Relaxed surfaces of As2S3 (P-1)

Miller indices refer to the conventional cell with roughly a = 5.8 Å, b = 8.7 Å, c = 10.3 Å, alpha = 78.2°, beta = 75.8°, gamma = 89.9°. A slab's termination, or an adsorbate's site, needn't be the most stable one. Unless it was free, the lattice is the bulk crystal's, which may come from another functional.

A (001) slab (16 As and 24 S atoms), relaxed in r2SCAN+rVV10:
40
Lattice="5.7593 0 0 0.0224 8.8071 0 0 0 31.0335" pbc="T T F"
S 0.899 0.953 6.941
S 4.7 5.316 6.946
As 4.055 3.194 7.394
As 1.535 7.622 7.354
S 3.551 8.268 8.132
S 2.061 3.868 8.205
As 1.232 1.9 8.986
As 4.366 6.314 8.963
S 4.938 2.765 9.445
S 0.662 7.182 9.41
S 3.348 8.168 11.842
S 1.867 3.769 11.874
As 1.275 0.226 12.283
As 3.92 4.624 12.326
S 4.737 2.661 13.139
S 0.46 7.062 13.055
As 0.986 3.319 13.931
As 4.24 7.747 13.897
S 1.597 1.176 14.333
S 3.602 5.623 14.356
S 3.303 3.116 16.701
S 1.32 7.477 16.678
As 3.914 0.974 17.103
As 0.682 5.353 17.137
S 0.163 1.631 17.895
S 4.462 6.038 17.978
As 1.003 8.475 18.707
As 3.625 4.067 18.751
S 3.033 0.524 19.159
S 1.574 4.931 19.192
S 5.721 1.527 21.588
S 4.261 5.918 21.623
As 3.668 2.393 22.047
As 0.556 6.785 22.07
S 2.839 0.424 22.828
S 1.372 4.831 22.901
As 0.845 1.098 23.639
As 3.388 5.477 23.679
S 4.001 3.34 24.092
S 0.223 7.783 24.087

A (001) slab (16 As and 24 S atoms), relaxed in r2SCAN+rVV10:
40
Lattice="5.7593 0 0 0.0224 8.8071 0 0 0 30.9612" pbc="T T F"
S 3.327 8.156 6.931
S 1.864 3.76 6.96
As 1.275 0.234 7.38
As 3.897 4.638 7.417
S 0.456 7.07 8.14
S 4.724 2.67 8.202
As 0.967 3.329 9.005
As 4.235 7.75 8.977
S 1.584 1.189 9.423
S 3.597 5.626 9.447
S 3.314 3.111 11.79
S 1.331 7.477 11.771
As 3.926 0.97 12.195
As 0.696 5.352 12.227
S 0.173 1.628 12.993
S 4.475 6.035 13.067
As 3.638 4.063 13.84
As 1.015 8.471 13.803
S 3.046 0.52 14.251
S 1.588 4.928 14.282
S 5.763 1.511 16.679
S 4.304 5.918 16.71
As 3.712 2.376 17.121
As 0.599 6.775 17.159
S 2.875 0.404 17.894
S 1.418 4.811 17.968
As 0.895 1.087 18.734
As 3.424 5.468 18.767
S 4.036 3.327 19.171
S 0.283 7.768 19.191
S 3.753 0.812 21.514
S 5.766 5.25 21.538
As 0.624 3.11 21.956
As 3.138 7.496 21.984
S 2.626 3.769 22.759
S 1.157 8.176 22.821
As 3.453 1.801 23.544
As 0.316 6.205 23.581
S 5.486 2.679 24.001
S 4.046 7.09 24.03
